Relaxed crystal structures

MgMnNi2Sb2 (I-42d), relaxed in r2SCAN:
{"group": "I-42d", "cell": {"a": 5.96, "c": 11.955}, "sites": [["Mg", "4a", 0, 0, 0], ["Mn", "4b", 0, 0, 0.5], ["Ni", "8d", 0.2578, 0.25, 0.125], ["Sb", "8c", 0, 0, 0.2495]]}

Mn2Ni3Sb2 (I-42d), relaxed in r2SCAN:
{"group": "I-42d", "cell": {"a": 6.032, "c": 11.618}, "sites": [["Ni", "4a", 0, 0, 0], ["Ni", "8c", 0, 0, 0.2419], ["Sb", "8d", 0.2614, 0.25, 0.125], ["Mn", "8d", 0.7351, 0.25, 0.125]]}

Mn2Ni3Sb2 (Pn-3m), relaxed in r2SCAN:
{"group": "Pn-3m", "origin": 2, "cell": {"a": 5.978}, "sites": [["Sb", "4b", 0, 0, 0], ["Mn", "4c", 0.5, 0.5, 0.5], ["Ni", "6d", 0.25, 0.75, 0.75]]}

Ti4Ni5Sb4 (P-43m), relaxed in r2SCAN:
{"group": "P-43m", "cell": {"a": 5.96}, "sites": [["Ni", "1a", 0, 0, 0], ["Ni", "1b", 0.5, 0.5, 0.5], ["Ni", "3d", 0.5, 0, 0], ["Sb", "4e", 0.2524, 0.2524, 0.2524], ["Ti", "4e", 0.7478, 0.7478, 0.7478]]}

MgNi2ZnSb2 (I-42d), relaxed in r2SCAN:
{"group": "I-42d", "cell": {"a": 5.96, "c": 11.926}, "sites": [["Mg", "4a", 0, 0, 0], ["Zn", "4b", 0, 0, 0.5], ["Ni", "8d", 0.2615, 0.25, 0.125], ["Sb", "8c", 0, 0, 0.249]]}
